Relaxed structures from a DFT study of the Ir vacancy on Ir/Si-terminated MnP-type IrSi(010)

They can include metastable forms and reference structures, such as a clean host or a free molecule. Learned potentials proposed many of the starting structures, and made any amorphous part.

A slab (Ir47Si48), relaxed in r2SCAN with the first 32 atoms held:
95
Lattice="11.0834 6.2696 0 0 12.5393 0 0 0 23" pbc="T T F"
Si 1.006 2.739 6.5
Ir 2.779 4.422 6.5
Ir 0.008 4.983 6.5
Ir 5.549 4.983 6.5
Si 3.777 6.666 6.5
Si 9.318 6.666 6.5
Si 1.006 9.008 6.5
Si 6.547 9.008 6.5
Ir 2.779 10.691 6.5
Ir 8.32 10.691 6.5
Ir 0.008 11.252 6.5
Ir 5.549 11.252 6.5
Si 3.777 12.935 6.5
Si 9.318 12.935 6.5
Si 6.547 15.278 6.5
Ir 8.32 16.961 6.5
Ir 2.763 1.848 8.127
Si 4.536 3.531 8.127
Si 1.765 5.873 8.127
Si 7.307 5.873 8.127
Ir 5.534 7.557 8.127
Ir 11.076 7.557 8.127
Ir 2.763 8.117 8.127
Ir 8.305 8.117 8.127
Si 4.536 9.801 8.127
Si 10.078 9.801 8.127
Si 1.765 12.143 8.127
Si 7.307 12.143 8.127
Ir 5.534 13.826 8.127
Ir 11.076 13.826 8.127
Ir 8.305 14.387 8.127
Si 10.078 16.07 8.127
Ir 2.761 4.425 9.739
Ir 2.765 10.697 9.744
Ir 5.536 11.245 9.738
Ir 11.074 11.247 9.742
Ir 8.304 16.969 9.743
Si 0.989 2.763 9.761
Ir 5.536 4.967 9.771
Si 3.773 6.641 9.763
Si 9.306 6.655 9.765
Si 0.998 9.019 9.773
Si 6.547 9.025 9.769
Ir 8.307 10.705 9.756
Si 3.776 12.912 9.761
Si 9.314 12.92 9.77
Si 6.539 15.291 9.774
Ir 11.074 17.511 9.765
Ir 2.754 1.864 11.323
Ir 5.529 7.529 11.338
Ir 11.068 7.529 11.335
Ir 2.755 8.142 11.323
Si 4.503 3.552 11.399
Si 1.748 5.836 11.387
Si 7.328 5.864 11.408
Ir 8.304 8.155 11.356
Si 4.526 9.833 11.394
Si 10.077 9.852 11.431
Si 1.746 12.116 11.385
Si 7.278 12.126 11.382
Ir 5.524 13.797 11.359
Ir 11.067 13.778 11.368
Ir 8.296 14.411 11.351
Si 10.039 16.088 11.379
Si 0.963 2.663 12.993
Si 3.741 6.648 12.98
Si 9.41 6.74 13.043
Si 1.014 9.029 13.004
Si 6.526 9.005 12.984
Si 3.765 12.921 13.016
Si 9.329 12.888 13.012
Si 6.554 15.302 13.009
Ir 2.724 4.463 13.139
Ir 5.526 4.952 13.106
Ir 2.742 10.726 13.117
Ir 8.266 10.722 13.099
Ir 8.307 17.016 13.148
Ir 11.063 17.552 13.104
Ir 5.505 11.204 13.176
Ir 11.044 11.088 13.325
Ir 2.618 1.888 14.352
Ir 5.432 7.525 14.391
Ir 2.674 8.114 14.425
Ir 8.234 8.151 14.415
Si 1.613 12.385 14.405
Ir 5.446 13.826 14.409
Ir 11 13.816 14.391
Ir 8.232 14.387 14.405
Si 4.5 3.395 14.537
Si 7.277 6.03 14.546
Si 7.255 12.292 14.536
Si 10.061 15.926 14.522
Si 1.722 6.011 14.59
Si 4.473 9.644 14.559
Si 9.854 9.711 14.681

A slab (Ir47Si48), relaxed in r2SCAN with the first 32 atoms held:
95
Lattice="11.0834 6.2696 0 0 12.5393 0 0 0 23" pbc="T T F"
Si 1.006 2.739 6.5
Ir 2.779 4.422 6.5
Ir 0.008 4.983 6.5
Ir 5.549 4.983 6.5
Si 3.777 6.666 6.5
Si 9.318 6.666 6.5
Si 1.006 9.008 6.5
Si 6.547 9.008 6.5
Ir 2.779 10.691 6.5
Ir 8.32 10.691 6.5
Ir 0.008 11.252 6.5
Ir 5.549 11.252 6.5
Si 3.777 12.935 6.5
Si 9.318 12.935 6.5
Si 6.547 15.278 6.5
Ir 8.32 16.961 6.5
Ir 2.763 1.848 8.127
Si 4.536 3.531 8.127
Si 1.765 5.873 8.127
Si 7.307 5.873 8.127
Ir 5.534 7.557 8.127
Ir 11.076 7.557 8.127
Ir 2.763 8.117 8.127
Ir 8.305 8.117 8.127
Si 4.536 9.801 8.127
Si 10.078 9.801 8.127
Si 1.765 12.143 8.127
Si 7.307 12.143 8.127
Ir 5.534 13.826 8.127
Ir 11.076 13.826 8.127
Ir 8.305 14.387 8.127
Si 10.078 16.07 8.127
Ir 5.54 4.973 9.736
Ir 2.761 10.705 9.743
Ir 8.296 10.698 9.741
Ir 5.531 11.241 9.747
Ir 8.314 16.966 9.734
Si 1.001 2.764 9.755
Ir 2.766 4.429 9.751
Si 3.762 6.643 9.771
Si 9.314 6.65 9.764
Si 1 9.041 9.758
Si 6.536 9.022 9.762
Ir 11.067 11.245 9.771
Si 3.768 12.912 9.759
Si 9.311 12.924 9.776
Si 6.551 15.293 9.762
Ir 11.078 17.53 9.754
Ir 2.763 1.869 11.326
Ir 5.524 7.515 11.325
Ir 8.292 8.12 11.342
Ir 2.747 8.164 11.33
Ir 5.528 13.792 11.332
Ir 11.063 13.791 11.34
Si 4.538 3.55 11.373
Si 1.702 5.837 11.393
Si 7.301 5.831 11.391
Ir 11.063 7.582 11.367
Si 4.516 9.829 11.394
Si 10.009 9.866 11.409
Si 1.74 12.119 11.402
Si 7.289 12.118 11.385
Ir 8.296 14.426 11.36
Si 10.065 16.138 11.432
Si 9.403 12.828 12.941
Si 1.061 2.806 12.966
Si 3.773 6.631 12.959
Si 9.314 6.644 13.026
Si 0.973 9.03 12.984
Si 6.505 8.996 12.988
Si 3.766 12.933 13.002
Si 6.544 15.294 12.979
Ir 2.689 4.453 13.076
Ir 5.502 4.94 13.128
Ir 8.407 10.674 13.076
Ir 5.549 11.197 13.136
Ir 2.738 10.768 13.173
Ir 8.279 16.991 13.161
Ir 11.047 17.483 13.265
Ir 2.681 8.119 14.323
Ir 8.26 14.333 14.326
Ir 2.685 1.881 14.421
Ir 5.422 7.523 14.422
Ir 11.015 7.669 14.354
Ir 8.17 8.101 14.39
Ir 5.471 13.815 14.377
Ir 10.995 13.751 14.375
Si 1.75 6.011 14.502
Si 7.286 12.262 14.507
Si 4.517 3.375 14.551
Si 7.236 5.992 14.579
Si 4.48 9.647 14.557
Si 9.899 9.658 14.599
Si 1.707 12.325 14.582
Si 9.997 15.892 14.593

A slab (Ir47Si48), relaxed in r2SCAN with the first 32 atoms held:
95
Lattice="11.0834 6.2696 0 0 12.5393 0 0 0 23" pbc="T T F"
Si 1.006 2.739 6.5
Ir 2.779 4.422 6.5
Ir 0.008 4.983 6.5
Ir 5.549 4.983 6.5
Si 3.777 6.666 6.5
Si 9.318 6.666 6.5
Si 1.006 9.008 6.5
Si 6.547 9.008 6.5
Ir 2.779 10.691 6.5
Ir 8.32 10.691 6.5
Ir 0.008 11.252 6.5
Ir 5.549 11.252 6.5
Si 3.777 12.935 6.5
Si 9.318 12.935 6.5
Si 6.547 15.278 6.5
Ir 8.32 16.961 6.5
Ir 2.763 1.848 8.127
Si 4.536 3.531 8.127
Si 1.765 5.873 8.127
Si 7.307 5.873 8.127
Ir 5.534 7.557 8.127
Ir 11.076 7.557 8.127
Ir 2.763 8.117 8.127
Ir 8.305 8.117 8.127
Si 4.536 9.801 8.127
Si 10.078 9.801 8.127
Si 1.765 12.143 8.127
Si 7.307 12.143 8.127
Ir 5.534 13.826 8.127
Ir 11.076 13.826 8.127
Ir 8.305 14.387 8.127
Si 10.078 16.07 8.127
Ir 2.766 4.447 9.746
Ir 5.546 4.973 9.737
Si 9.345 6.628 9.739
Ir 2.771 10.704 9.749
Ir 0.012 11.224 9.735
Ir 11.073 11.265 9.741
Si 3.789 12.89 9.73
Ir 8.32 16.963 9.72
Si 1.006 2.789 9.754
Si 3.757 6.631 9.771
Si 1.026 9.024 9.752
Si 6.52 9.026 9.763
Ir 8.3 10.715 9.78
Ir 5.537 11.236 9.759
Si 9.31 12.934 9.77
Si 6.531 15.3 9.767
Ir 2.732 1.927 11.227
Ir 5.501 7.519 11.317
Ir 11.046 7.534 11.281
Ir 2.739 8.121 11.334
Ir 8.271 8.134 11.255
Si 10.056 9.785 11.308
Ir 5.498 13.799 11.333
Ir 11.048 13.81 11.346
Ir 8.278 14.443 11.341
Si 4.486 3.572 11.383
Si 1.645 5.791 11.434
Si 7.302 5.85 11.358
Si 4.495 9.809 11.401
Si 1.767 12.125 11.424
Si 7.247 12.153 11.37
Si 10.062 16.137 11.411
Si 9.364 6.67 12.897
Ir 8.457 10.681 12.94
Si 9.358 12.855 12.926
Si 3.666 6.362 13.008
Si 6.554 9.003 12.971
Si 1.031 9.085 12.955
Si 3.686 13.066 13.04
Si 6.556 15.327 12.954
Ir 5.49 4.926 13.074
Ir 5.552 11.189 13.12
Ir 8.302 17.028 13.122
Si 1.769 2.949 13.177
Ir 11.078 17.551 13.185
Ir 2.748 10.819 13.255
Ir 1.413 5.248 13.72
Si 10.568 10.136 13.979
Ir 0.023 1.575 14.129
Ir 5.424 7.505 14.294
Ir 2.696 8.005 14.263
Ir 8.376 8.179 14.27
Ir 5.508 13.806 14.338
Ir 10.982 13.843 14.297
Ir 8.236 14.349 14.317
Si 7.321 6.144 14.471
Si 4.463 9.6 14.518
Si 7.322 12.22 14.461
Si 9.997 15.928 14.518
Si 4.624 3.391 14.576
Si 1.604 12.384 14.619
Ir 2.834 1.843 14.864
Si 1.511 6.665 15.688
